Relaxed structures from a DFT study of C on O's site in a stack of amorphous HfO2 between TiN(001) electrodes with 5.2 more O per nm²

They can include metastable forms and reference structures, such as a clean host or a free molecule. Learned potentials proposed many of the starting structures, and made any amorphous part.

A periodic cell (CHf53N65O117Ti65), relaxed in r2SCAN:
301
Lattice="10.79 0 0 0 10.79 0 0.7237 -0.3621 28.615" pbc="T T T"
N 2.127 10.211 0.029
Ti 4.361 10.667 0.024
N 3.919 1.906 0.143
Ti 10.112 3.125 0.055
N 9.699 5.208 0.085
N 3.022 6.066 0.104
N 7.228 6.877 0.12
Ti 2.519 8.154 0.068
N 8.88 9.371 0.11
N 6.361 0.254 0.206
N 10.492 1.087 0.23
N 8.008 2.718 0.229
N 1.384 3.54 0.201
N 5.563 4.399 0.185
N 0.542 7.705 0.166
N 4.779 8.57 0.164
Ti 6.415 0.271 2.237
N 8.446 0.652 2.218
Ti 10.485 1.028 2.244
N 1.808 1.481 2.192
Ti 3.929 1.912 2.236
N 5.964 2.313 2.235
Ti 7.997 2.72 2.233
N 10.104 3.145 2.202
N 3.475 3.974 2.186
Ti 5.558 4.369 2.224
N 7.63 4.805 2.192
Ti 9.694 5.24 2.244
N 0.974 5.633 2.194
Ti 3.04 6.043 2.223
N 5.136 6.472 2.184
Ti 7.238 6.881 2.23
N 9.276 7.297 2.184
Ti 0.513 7.746 2.214
N 2.626 8.139 2.167
Ti 4.74 8.557 2.205
N 6.808 8.964 2.184
Ti 8.893 9.376 2.212
N 0.136 9.791 2.242
Ti 2.155 10.217 2.211
N 4.29 10.621 2.196
Ti 1.411 3.532 2.256
N 6.381 0.24 4.341
Ti 1.806 1.486 4.322
N 8.041 2.727 4.343
Ti 10.108 3.143 4.321
Ti 3.472 3.975 4.318
N 5.547 4.386 4.333
Ti 7.631 4.796 4.329
N 9.696 5.222 4.329
Ti 0.971 5.629 4.324
N 3.054 6.048 4.313
Ti 5.13 6.47 4.336
N 7.21 6.881 4.308
N 0.562 7.713 4.329
Ti 2.647 8.131 4.312
N 4.717 8.543 4.303
Ti 6.787 8.965 4.322
N 8.867 9.376 4.329
N 2.22 10.208 4.32
Ti 4.293 10.617 4.34
Ti 8.461 0.662 4.363
N 10.525 1.073 4.353
N 3.889 1.9 4.376
Ti 5.97 2.306 4.391
N 1.398 3.56 4.358
Ti 9.285 7.298 4.35
Ti 0.148 9.798 4.384
Ti 6.41 0.225 6.443
Ti 8.068 2.726 6.434
Ti 5.555 4.361 6.439
Ti 9.705 5.208 6.432
Ti 3.025 6.006 6.396
N 5.134 6.452 6.429
Ti 7.24 6.886 6.39
Ti 0.559 7.722 6.432
Ti 4.726 8.535 6.388
Ti 8.852 9.386 6.444
Ti 2.218 10.24 6.435
N 8.468 0.657 6.494
Ti 10.539 1.091 6.452
N 1.82 1.498 6.508
Ti 3.868 1.909 6.485
N 5.982 2.301 6.503
N 10.121 3.15 6.473
Ti 1.401 3.537 6.457
N 3.473 3.964 6.505
N 7.628 4.8 6.471
N 0.973 5.632 6.472
N 9.29 7.304 6.489
N 2.637 8.126 6.46
N 6.791 8.95 6.477
N 10.942 9.795 6.503
N 4.309 10.62 6.484
N 6.411 0.2 8.527
N 10.557 1.093 8.54
N 8.032 2.733 8.519
N 5.594 4.339 8.53
N 9.665 5.243 8.492
N 3.027 6.023 8.457
Ti 5.161 6.457 8.502
N 7.22 6.877 8.455
N 4.699 8.528 8.492
N 8.835 9.372 8.548
N 2.25 10.224 8.512
Ti 6.083 2.289 8.58
N 1.406 3.564 8.58
Ti 9.227 7.341 8.648
N 0.583 7.743 8.562
Ti 2.68 8.096 8.598
Ti 10.984 9.81 8.638
Ti 4.311 10.583 8.555
N 3.865 1.918 8.693
Ti 7.642 4.832 8.71
Ti 0.963 5.628 8.718
Ti 8.483 0.631 8.822
Ti 3.421 4.071 8.839
Ti 6.731 8.924 8.764
Ti 1.705 1.494 8.924
Ti 10.08 3.167 8.897
C 4.329 1.419 9.983
O 5.091 6.171 10.327
O 5.495 2.135 10.493
O 0.7 5.786 10.501
O 2.719 7.977 10.499
O 0.27 9.772 10.524
O 8.664 0.82 10.576
O 9.949 3.439 10.609
O 3.717 3.943 10.649
O 7.62 4.916 10.59
O 9.349 7.393 10.573
O 6.409 8.57 10.594
O 1.677 1.424 10.783
Hf 0.708 7.837 11.231
Hf 5.72 4.422 11.336
Hf 9.617 5.291 11.56
Hf 4.431 7.596 11.599
Hf 7.952 8.503 11.93
Hf 3.501 2.179 12.054
Hf 0.791 0.15 12.161
Hf 8.312 1.434 12.444
O 7.057 2.969 12.446
O 7.298 10.459 12.389
O 5.55 6.073 12.671
O 10.9 6.61 12.688
O 9.722 9.031 12.737
O 1.582 9.118 12.652
O 8.305 6.572 12.816
O 3.021 6.824 12.866
O 4.463 9.107 12.897
O 10.294 1.448 13.03
O 2.21 3.566 12.972
O 4.686 3.699 13.048
O 2.367 0.898 13.194
O 9.892 4.229 13.183
O 4.823 1.191 13.58
O 6.89 8.334 13.689
Hf 3.261 5.182 13.973
Hf 6.026 10.184 13.995
Hf 0.531 3.278 14.109
Hf 9.757 7.489 14.129
Hf 2.794 8.621 14.243
O 7.408 1.182 14.434
Hf 6.143 2.862 14.426
Hf 6.648 6.337 14.401
O 7.362 4.472 14.673
O 1.507 4.946 15.004
O 0.79 7.822 14.984
Hf 3.237 0.948 15.205
O 4.895 5.227 15.206
O 4.33 9.851 15.229
O 1.826 10.126 15.255
O 8.535 6.485 15.524
O 3.16 6.976 15.464
O 9.217 8.896 15.508
O 1.649 2.143 15.58
O 10.079 3.321 15.817
O 10.044 0.677 15.859
O 4.693 2.417 15.885
O 6.79 9.979 15.973
O 6.165 7.332 16.166
Hf 10.949 9.578 16.303
O 7.312 2.749 16.446
Hf 8.646 4.545 16.374
Hf 8.146 0.768 16.514
Hf 1.323 6.483 16.555
Hf 7.856 8.236 17.049
Hf 4.537 6.399 17.063
O 3.5 0.431 17.199
Hf 11.109 2.025 17.156
O 10.446 5.513 17.183
Hf 5.045 9.828 17.291
O 0.556 8.041 17.54
O 3.973 8.248 17.639
Hf 5.626 2.757 17.701
O 8.941 9.918 17.748
O 0.736 0.089 17.851
O 6.415 0.798 17.906
O 5.73 4.767 17.85
O 2.705 5.811 17.874
O 9.301 1.703 18.125
O 8.37 4.333 18.349
O 8.153 6.698 18.283
O 6.465 8.868 18.476
O 1.709 2.24 18.614
Hf 2.605 0.424 19.044
Hf 9.923 5.91 19.105
O 4.482 2.031 19.237
O 10.649 3.943 19.433
O 4.893 6.497 19.363
O 4.516 10.233 19.434
Hf 10.04 10.491 19.42
Hf 6.839 5.488 19.594
O 6.769 2.849 19.65
Hf 8.846 2.865 19.86
O 9.641 8.38 19.871
Hf 6.249 0.663 19.987
Hf 2.897 6.112 20.008
O 0.899 6.548 19.993
O 1.28 9.899 19.966
O 2.927 4.111 20.14
O 8.28 0.673 20.328
Hf 5.223 8.366 20.268
O 10.56 1.517 20.472
Hf 1.248 2.971 20.603
O 8.645 5.08 20.63
O 7.114 7.299 20.584
O 3.041 8.02 20.781
O 2.619 1.344 20.862
Hf 4.445 3.044 21.02
Hf 0.756 8.322 21.083
O 5.64 4.667 21.323
O 6.405 9.764 21.268
Hf 8.465 8.473 21.617
O 10.131 9.903 21.571
O 5.497 1.434 21.75
O 8.89 2.89 21.968
O 0.578 4.309 22.037
O 2.97 5.912 22.136
O 9.862 7.141 22.12
O 5.201 7.421 22.159
Hf 9.564 0.972 22.362
O 3.854 9.994 22.406
O 3.026 2.996 22.559
Hf 9.428 4.999 22.658
Hf 2.713 0.821 22.868
O 0.689 1.389 22.999
O 1.389 8.362 23.024
O 8.134 10.317 22.959
Hf 3.457 7.862 23.074
Hf 5.787 -0.161 23.174
Hf 5.859 5.611 23.167
O 7.72 5.997 23.189
Hf 2.005 4.73 23.468
O 4.226 1.152 24.216
O 6.415 3.777 24.249
O 10.896 5.741 24.183
O 6.812 1.131 24.409
O 9.29 3.895 24.413
O 3.938 4.51 24.405
O 6.578 9.192 24.445
O 9.435 1.188 24.53
O 1.867 -0.046 24.575
O 2.416 6.619 24.618
O 4.966 6.801 24.576
O 9.658 8.84 24.605
O 4.047 9.093 24.677
O 1.21 3.342 24.839
Hf 11.223 7.714 24.779
Hf 4.877 2.824 25.11
Hf 8.301 10.17 25.119
Hf 11.396 1.441 25.228
Hf 7.925 2.629 25.244
Hf 10.509 4.604 25.952
Hf 5.597 8.265 25.955
Hf 3.683 5.778 26.072
Hf 2.97 9.933 26.107
O 1.244 8.834 26.368
O 6.245 2.527 26.57
O 10.194 6.663 26.563
O 10.271 -0.174 26.731
O 2.291 1.048 26.748
O 8.09 0.985 26.742
O 8.504 4.198 26.736
O 7.52 8.813 26.723
O 10.661 2.67 26.808
O 4.048 3.779 26.765
O 1.708 5.238 26.753
O 5.706 6.246 26.792
O 3.609 7.805 26.812
O 4.965 10.148 26.791
Ti 11.378 9.563 28.052
Ti 9.155 0.396 28.22
Ti 6.746 1.901 28.237
Ti 10.03 6.876 28.373
Ti 8.317 4.427 28.529
Ti 2.483 1.147 28.591
Ti 4.204 3.582 28.612
Ti 1.7 5.235 28.592
Ti 5.912 6.115 28.587
Ti 7.554 8.614 28.555

A periodic cell (CHf53N65O117Ti65), relaxed in r2SCAN:
301
Lattice="10.79 0 0 0 10.79 0 0.7237 -0.3621 28.615" pbc="T T T"
N 2.114 10.199 0.025
Ti 4.347 10.655 0.022
N 3.901 1.895 0.141
Ti 10.093 3.114 0.051
N 9.686 5.195 0.081
N 3.011 6.053 0.106
N 7.213 6.864 0.12
Ti 2.505 8.144 0.063
N 8.864 9.355 0.111
N 6.346 0.242 0.204
N 10.475 1.073 0.225
N 7.992 2.709 0.224
N 1.37 3.528 0.198
N 5.548 4.388 0.181
N 0.528 7.692 0.163
N 4.765 8.558 0.16
Ti 6.405 0.258 2.233
N 8.429 0.638 2.212
Ti 10.465 1.016 2.24
N 1.79 1.467 2.189
Ti 3.911 1.899 2.238
N 5.947 2.299 2.223
Ti 7.981 2.706 2.232
N 10.087 3.131 2.198
N 3.459 3.961 2.183
Ti 5.543 4.354 2.223
N 7.614 4.793 2.19
Ti 9.678 5.226 2.241
N 0.959 5.618 2.19
Ti 3.026 6.027 2.221
N 5.121 6.458 2.181
Ti 7.223 6.866 2.226
N 9.26 7.282 2.181
Ti 0.497 7.732 2.211
N 2.611 8.125 2.161
Ti 4.726 8.546 2.202
N 6.793 8.949 2.182
Ti 8.875 9.361 2.21
N 0.12 9.778 2.238
Ti 2.134 10.204 2.202
N 4.275 10.605 2.193
Ti 1.393 3.516 2.251
N 6.363 0.231 4.345
N 10.503 1.058 4.346
Ti 1.785 1.472 4.327
N 8.02 2.713 4.343
Ti 10.088 3.13 4.317
Ti 3.458 3.959 4.315
N 5.53 4.368 4.334
Ti 7.612 4.776 4.33
N 9.678 5.208 4.324
Ti 0.956 5.613 4.319
N 3.038 6.033 4.308
Ti 5.116 6.456 4.329
N 7.194 6.868 4.304
Ti 9.266 7.282 4.346
N 0.544 7.697 4.322
Ti 2.628 8.116 4.306
N 4.7 8.527 4.298
Ti 6.771 8.956 4.321
N 8.848 9.363 4.327
N 2.201 10.192 4.309
Ti 4.279 10.596 4.33
Ti 8.437 0.654 4.363
N 3.872 1.881 4.368
Ti 5.954 2.292 4.372
N 1.381 3.546 4.355
Ti 0.124 9.783 4.375
Ti 10.511 1.08 6.437
Ti 3.867 1.894 6.446
Ti 8.03 2.709 6.442
Ti 5.539 4.335 6.443
Ti 9.695 5.191 6.424
Ti 3.009 5.988 6.388
N 5.119 6.433 6.429
Ti 7.225 6.873 6.389
Ti 0.537 7.703 6.42
N 2.62 8.104 6.447
Ti 4.713 8.507 6.37
Ti 8.826 9.372 6.434
Ti 2.198 10.218 6.43
Ti 6.38 0.235 6.459
N 8.443 0.644 6.494
N 1.796 1.48 6.512
N 5.95 2.288 6.516
N 10.099 3.134 6.463
Ti 1.383 3.523 6.46
N 3.458 3.942 6.51
N 7.612 4.789 6.47
N 0.959 5.615 6.467
N 9.271 7.292 6.484
N 6.771 8.94 6.473
N 10.918 9.778 6.49
N 4.287 10.602 6.457
N 6.38 0.197 8.547
N 10.519 1.076 8.53
N 8.036 2.733 8.517
N 5.581 4.347 8.504
N 9.66 5.231 8.484
N 3.014 6.01 8.46
Ti 5.142 6.444 8.507
N 7.209 6.871 8.45
N 4.686 8.503 8.48
N 8.812 9.355 8.547
N 2.21 10.183 8.477
Ti 4.283 10.509 8.508
N 1.386 3.549 8.566
N 0.564 7.725 8.551
Ti 2.652 8.064 8.592
Ti 10.963 9.78 8.632
Ti 7.64 4.84 8.686
Ti 0.951 5.606 8.724
Ti 9.221 7.336 8.654
Ti 8.48 0.616 8.821
N 3.85 1.876 8.762
Ti 6.106 2.305 8.799
Ti 3.428 4.075 8.85
Ti 6.725 8.907 8.77
Ti 1.628 1.47 8.862
Ti 10.053 3.164 8.913
C 3.984 1.229 9.91
O 5.094 6.16 10.34
O 0.695 5.786 10.505
O 2.713 7.975 10.488
O 0.27 9.774 10.515
O 8.675 0.815 10.569
O 5.886 2.469 10.568
O 9.936 3.439 10.624
O 3.732 3.904 10.644
O 7.654 4.955 10.581
O 9.351 7.399 10.573
O 6.407 8.565 10.593
O 1.67 1.436 10.73
Hf 0.714 7.848 11.242
Hf 5.793 4.428 11.327
Hf 9.622 5.3 11.581
Hf 4.435 7.601 11.604
Hf 7.958 8.52 11.932
Hf 0.824 0.179 12.137
Hf 3.568 2.214 12.072
Hf 8.348 1.438 12.45
O 7.295 10.474 12.374
O 7.216 3.045 12.594
O 1.597 9.146 12.641
O 5.526 6.142 12.722
O 10.902 6.635 12.696
O 9.727 9.048 12.725
O 8.311 6.581 12.826
O 3.001 6.851 12.861
O 4.491 9.112 12.9
O 10.321 1.449 13.023
O 2.276 3.58 12.999
O 4.759 3.719 13.045
O 2.407 0.925 13.167
O 9.949 4.256 13.202
O 4.865 1.22 13.576
O 6.946 8.367 13.718
Hf 3.314 5.216 13.968
Hf 6.058 10.201 14.007
Hf 0.585 3.321 14.138
Hf 9.764 7.525 14.135
Hf 2.814 8.645 14.234
O 7.439 1.156 14.45
Hf 6.656 6.372 14.419
Hf 6.218 2.877 14.45
O 7.377 4.529 14.743
O 1.554 4.976 15.007
O 0.805 7.849 14.98
Hf 3.27 0.972 15.206
O 4.909 5.247 15.235
O 4.355 9.874 15.228
O 1.852 10.157 15.239
O 8.564 6.536 15.547
O 3.189 7.014 15.464
O 9.244 8.943 15.511
O 1.679 2.158 15.593
O 10.121 3.363 15.839
O 10.074 0.711 15.869
O 4.726 2.425 15.893
O 6.813 9.98 15.992
O 6.179 7.359 16.183
Hf 10.984 9.611 16.296
O 7.349 2.752 16.446
Hf 8.68 4.587 16.395
Hf 8.175 0.768 16.522
Hf 1.353 6.521 16.557
Hf 4.56 6.409 17.075
Hf 7.884 8.25 17.054
O 3.523 0.44 17.197
Hf 11.13 2.051 17.17
O 10.474 5.559 17.199
Hf 5.067 9.835 17.295
O 0.618 8.09 17.537
Hf 5.655 2.766 17.702
O 3.995 8.26 17.661
O 8.966 9.929 17.759
O 0.761 0.11 17.856
O 6.439 0.807 17.91
O 5.757 4.775 17.857
O 2.727 5.825 17.874
O 9.326 1.707 18.139
O 8.17 6.698 18.285
O 8.396 4.337 18.36
O 6.49 8.88 18.489
O 1.736 2.253 18.625
Hf 2.626 0.432 19.04
Hf 9.941 5.915 19.124
O 4.505 2.042 19.235
O 10.672 3.947 19.435
O 4.914 6.5 19.368
O 4.537 10.245 19.437
Hf 10.066 10.501 19.423
Hf 6.857 5.491 19.599
O 6.794 2.855 19.654
Hf 8.868 2.868 19.867
O 9.667 8.378 19.87
Hf 6.271 0.67 19.986
Hf 2.917 6.116 20.008
O 0.921 6.555 19.991
O 1.3 9.91 19.971
O 2.946 4.118 20.14
O 8.302 0.679 20.338
Hf 5.241 8.374 20.265
O 10.582 1.523 20.479
Hf 1.271 2.972 20.614
O 8.659 5.08 20.64
O 7.135 7.302 20.588
O 3.056 8.026 20.782
O 2.645 1.345 20.863
Hf 4.46 3.046 21.02
Hf 0.777 8.327 21.079
O 5.654 4.669 21.327
O 6.423 9.769 21.266
Hf 8.486 8.472 21.618
O 10.147 9.905 21.572
O 5.516 1.44 21.748
O 8.904 2.89 21.975
O 0.586 4.315 22.037
O 2.981 5.915 22.136
O 9.881 7.139 22.119
O 5.216 7.423 22.158
Hf 9.574 0.971 22.364
O 3.875 9.993 22.41
O 3.024 3 22.551
Hf 9.437 4.994 22.664
Hf 2.726 0.817 22.868
O 0.701 1.397 22.998
O 1.402 8.365 23.024
O 8.143 10.312 22.962
Hf 3.471 7.859 23.072
Hf 5.808 -0.156 23.162
Hf 5.872 5.613 23.167
O 7.732 6.001 23.194
Hf 2.013 4.731 23.464
O 4.235 1.156 24.209
O 10.896 5.738 24.186
O 6.425 3.778 24.25
O 6.824 1.133 24.402
O 9.299 3.886 24.416
O 3.946 4.507 24.401
O 9.445 1.18 24.532
O 6.571 9.2 24.451
O 1.871 -0.045 24.571
O 2.417 6.61 24.615
O 4.967 6.8 24.572
O 9.652 8.826 24.598
O 4.032 9.082 24.685
O 1.221 3.345 24.841
Hf 11.224 7.711 24.766
Hf 4.884 2.825 25.106
Hf 8.306 10.164 25.122
Hf 11.405 1.45 25.219
Hf 7.931 2.623 25.247
Hf 10.509 4.603 25.955
Hf 5.589 8.262 25.952
Hf 3.678 5.771 26.07
Hf 2.958 9.924 26.109
O 1.235 8.825 26.362
O 6.244 2.521 26.57
O 10.186 6.658 26.564
O 10.248 -0.203 26.733
O 2.275 1.041 26.748
O 8.082 0.973 26.741
O 8.497 4.198 26.733
O 7.513 8.8 26.722
O 10.649 2.662 26.801
O 4.04 3.769 26.762
O 1.703 5.232 26.753
O 5.696 6.237 26.791
O 3.6 7.793 26.813
O 4.954 10.141 26.791
Ti 11.356 9.552 28.044
Ti 9.138 0.381 28.223
Ti 6.735 1.889 28.236
Ti 10.018 6.863 28.372
Ti 8.302 4.415 28.523
Ti 2.467 1.135 28.588
Ti 4.193 3.566 28.605
Ti 1.69 5.223 28.592
Ti 5.895 6.101 28.586
Ti 7.541 8.6 28.552

A periodic cell (CHf53N65O117Ti65), relaxed in r2SCAN:
301
Lattice="10.79 0 0 0 10.79 0 0.7237 -0.3621 28.615" pbc="T T T"
Ti 10.108 3.118 0.05
N 2.122 10.201 0.017
Ti 4.359 10.654 0.025
N 3.918 1.896 0.131
N 9.699 5.196 0.081
N 3.023 6.055 0.104
N 7.226 6.865 0.12
Ti 2.513 8.153 0.06
N 8.877 9.358 0.107
N 6.364 0.243 0.2
N 10.492 1.077 0.223
N 8.004 2.708 0.223
N 1.382 3.53 0.193
N 5.563 4.387 0.175
N 0.54 7.697 0.162
N 4.777 8.561 0.161
Ti 6.407 0.258 2.24
N 8.446 0.639 2.209
Ti 10.476 1.016 2.235
N 1.809 1.47 2.185
Ti 3.925 1.901 2.214
N 5.96 2.3 2.224
Ti 8 2.702 2.228
N 10.102 3.131 2.197
N 3.475 3.961 2.179
Ti 5.557 4.357 2.226
N 7.629 4.793 2.188
Ti 9.691 5.225 2.244
N 0.973 5.62 2.189
Ti 3.042 6.027 2.22
N 5.136 6.459 2.179
Ti 7.235 6.871 2.228
N 9.275 7.284 2.181
Ti 0.513 7.734 2.212
N 2.626 8.127 2.159
Ti 4.741 8.541 2.204
N 6.806 8.951 2.183
Ti 8.892 9.367 2.214
N 0.133 9.779 2.231
Ti 2.157 10.213 2.215
N 4.29 10.61 2.186
Ti 1.412 3.517 2.251
Ti 1.81 1.477 4.313
N 8.036 2.713 4.348
Ti 10.114 3.128 4.314
Ti 3.477 3.941 4.313
N 5.549 4.368 4.334
Ti 7.633 4.772 4.328
N 9.697 5.206 4.327
Ti 0.973 5.613 4.317
N 3.056 6.03 4.308
Ti 5.131 6.452 4.325
N 7.211 6.867 4.305
Ti 9.284 7.281 4.348
N 0.56 7.7 4.321
Ti 2.645 8.116 4.307
N 4.715 8.533 4.298
Ti 6.787 8.958 4.326
N 8.863 9.365 4.326
N 2.22 10.195 4.312
Ti 4.292 10.622 4.318
N 6.379 0.232 4.351
Ti 8.447 0.659 4.357
N 10.525 1.06 4.351
N 3.887 1.884 4.376
Ti 5.964 2.292 4.365
N 1.398 3.547 4.359
Ti 0.141 9.787 4.367
Ti 6.412 0.235 6.447
Ti 5.57 4.342 6.441
Ti 9.713 5.187 6.426
Ti 3.028 5.99 6.392
N 5.138 6.435 6.432
Ti 7.237 6.876 6.388
Ti 0.558 7.702 6.418
N 2.635 8.105 6.441
Ti 4.729 8.507 6.373
Ti 8.847 9.381 6.431
Ti 2.2 10.218 6.409
N 8.461 0.645 6.496
Ti 10.533 1.083 6.478
N 1.811 1.477 6.478
N 5.979 2.291 6.493
Ti 8.067 2.705 6.459
N 10.124 3.134 6.469
Ti 1.399 3.512 6.47
N 3.478 3.944 6.509
N 7.637 4.79 6.467
N 0.976 5.614 6.466
N 9.288 7.293 6.484
N 6.789 8.943 6.475
N 10.935 9.779 6.489
N 4.306 10.601 6.481
Ti 3.877 1.899 6.605
N 3.029 6.013 8.443
N 10.543 1.063 8.529
N 8.068 2.728 8.508
N 5.623 4.368 8.496
N 9.684 5.227 8.491
Ti 5.174 6.437 8.519
N 7.224 6.871 8.452
N 0.583 7.725 8.55
N 4.699 8.504 8.468
N 8.832 9.367 8.549
N 2.215 10.16 8.457
Ti 4.289 10.54 8.544
N 6.393 0.194 8.559
N 1.411 3.551 8.582
Ti 2.669 8.075 8.582
Ti 10.972 9.802 8.639
C 3.906 1.866 8.679
Ti 7.667 4.835 8.707
Ti 0.958 5.616 8.73
Ti 9.238 7.339 8.66
Ti 6.096 2.295 8.799
Ti 3.428 4.051 8.819
Ti 6.731 8.919 8.765
Ti 8.499 0.613 8.852
Ti 10.105 3.142 8.932
Ti 1.835 1.422 8.973
N 3.776 1.17 9.848
O 5.076 6.14 10.341
O 0.712 5.79 10.511
O 2.738 7.983 10.479
O 0.279 9.77 10.514
O 8.693 0.807 10.599
O 5.944 2.484 10.552
O 9.946 3.458 10.63
O 3.718 3.848 10.619
O 7.654 4.958 10.586
O 9.358 7.419 10.571
O 6.405 8.563 10.588
O 1.533 1.485 10.875
Hf 0.749 7.851 11.227
Hf 5.772 4.386 11.329
Hf 9.618 5.326 11.578
Hf 4.438 7.584 11.622
Hf 7.946 8.562 11.935
Hf 3.423 2.192 12.041
Hf 0.713 0.169 12.19
O 7.232 10.505 12.363
Hf 8.275 1.47 12.462
O 7.163 3.093 12.617
O 1.58 9.141 12.646
O 5.52 6.135 12.724
O 10.884 6.672 12.684
O 9.702 9.124 12.743
O 8.3 6.619 12.818
O 2.98 6.837 12.849
O 4.46 9.109 12.901
O 2.214 3.57 12.991
O 4.684 3.708 13.023
O 10.23 1.485 13.078
O 2.311 0.92 13.219
O 9.921 4.298 13.21
O 4.779 1.223 13.566
O 6.921 8.391 13.708
Hf 3.272 5.202 13.968
Hf 6.008 10.22 14.005
Hf 0.519 3.3 14.137
Hf 9.747 7.552 14.13
Hf 2.785 8.641 14.238
O 7.366 1.184 14.45
Hf 6.651 6.382 14.405
Hf 6.137 2.919 14.458
O 7.351 4.538 14.755
O 1.516 4.964 15.007
O 0.782 7.843 14.988
Hf 3.221 0.97 15.209
O 4.884 5.203 15.223
O 4.319 9.873 15.228
O 1.819 10.141 15.26
O 3.168 6.989 15.449
O 8.557 6.546 15.534
O 9.217 8.955 15.513
O 1.639 2.166 15.609
O 10.073 3.358 15.84
O 10.04 0.71 15.882
O 4.683 2.413 15.906
O 6.779 9.985 15.989
O 6.157 7.344 16.168
Hf 10.953 9.607 16.318
Hf 8.647 4.597 16.403
Hf 8.137 0.78 16.522
O 7.309 2.761 16.458
Hf 1.324 6.504 16.553
Hf 7.855 8.255 17.046
Hf 4.536 6.395 17.063
O 3.488 0.43 17.206
Hf 11.094 2.056 17.179
O 10.451 5.542 17.204
Hf 5.034 9.832 17.295
O 0.574 8.069 17.543
O 3.969 8.247 17.637
Hf 5.623 2.759 17.709
O 8.935 9.926 17.766
O 0.727 0.113 17.869
O 6.414 0.804 17.918
O 5.727 4.769 17.86
O 2.704 5.819 17.872
O 9.286 1.71 18.143
O 8.147 6.697 18.27
O 8.364 4.34 18.37
O 6.459 8.871 18.483
O 1.716 2.255 18.622
Hf 2.603 0.432 19.048
Hf 9.917 5.93 19.123
O 4.48 2.029 19.246
O 10.644 3.945 19.429
O 4.894 6.501 19.365
O 4.512 10.235 19.44
Hf 10.038 10.497 19.428
Hf 6.834 5.487 19.599
O 6.761 2.856 19.669
Hf 8.84 2.87 19.87
O 9.648 8.36 19.874
Hf 6.246 0.664 19.995
Hf 2.901 6.114 20.006
O 0.904 6.549 19.995
O 1.281 9.903 19.971
O 2.932 4.116 20.15
O 8.278 0.68 20.345
Hf 5.225 8.37 20.266
O 10.56 1.52 20.477
Hf 1.246 2.978 20.597
O 8.646 5.086 20.643
O 7.119 7.3 20.585
O 3.042 8.021 20.783
O 2.615 1.352 20.868
Hf 4.45 3.046 21.026
Hf 0.762 8.323 21.081
O 5.642 4.674 21.328
O 6.404 9.765 21.273
Hf 8.47 8.462 21.625
O 10.126 9.899 21.566
O 5.491 1.432 21.759
O 8.891 2.892 21.979
O 0.58 4.311 22.038
O 2.971 5.914 22.138
O 9.873 7.138 22.128
O 5.205 7.425 22.161
Hf 9.56 0.97 22.362
O 3.851 9.993 22.406
O 3.041 2.994 22.573
Hf 9.432 4.998 22.663
Hf 2.713 0.822 22.867
O 0.688 1.387 23.002
O 1.391 8.363 23.025
O 8.138 10.309 22.964
Hf 3.459 7.86 23.071
Hf 5.782 -0.168 23.176
Hf 5.866 5.617 23.167
O 7.726 6.009 23.194
Hf 2.01 4.729 23.466
O 4.222 1.14 24.226
O 6.418 3.777 24.243
O 10.899 5.736 24.187
O 6.811 1.131 24.4
O 9.293 3.893 24.415
O 3.941 4.512 24.406
O 6.58 9.19 24.449
O 9.434 1.184 24.531
O 1.864 -0.052 24.572
O 2.418 6.616 24.618
O 4.968 6.799 24.577
O 9.657 8.83 24.605
O 4.051 9.09 24.674
O 1.213 3.34 24.84
Hf 11.226 7.71 24.772
Hf 4.877 2.821 25.1
Hf 8.305 10.164 25.116
Hf 11.398 1.439 25.222
Hf 7.923 2.625 25.237
Hf 10.511 4.599 25.953
Hf 5.598 8.261 25.955
Hf 3.684 5.773 26.07
Hf 2.972 9.933 26.102
O 1.245 8.829 26.364
O 6.244 2.522 26.561
O 10.193 6.657 26.566
O 10.261 -0.189 26.729
O 2.287 1.044 26.743
O 8.085 0.98 26.74
O 8.502 4.192 26.734
O 7.522 8.802 26.722
O 10.657 2.662 26.804
O 4.048 3.771 26.76
O 1.71 5.232 26.753
O 5.706 6.239 26.792
O 3.608 7.798 26.811
O 4.967 10.139 26.789
Ti 11.377 9.548 28.046
Ti 9.152 0.382 28.216
Ti 6.751 1.887 28.222
Ti 10.029 6.865 28.373
Ti 8.311 4.415 28.525
Ti 7.556 8.607 28.549
Ti 2.477 1.135 28.585
Ti 4.21 3.569 28.603
Ti 1.703 5.222 28.591
Ti 5.908 6.104 28.586
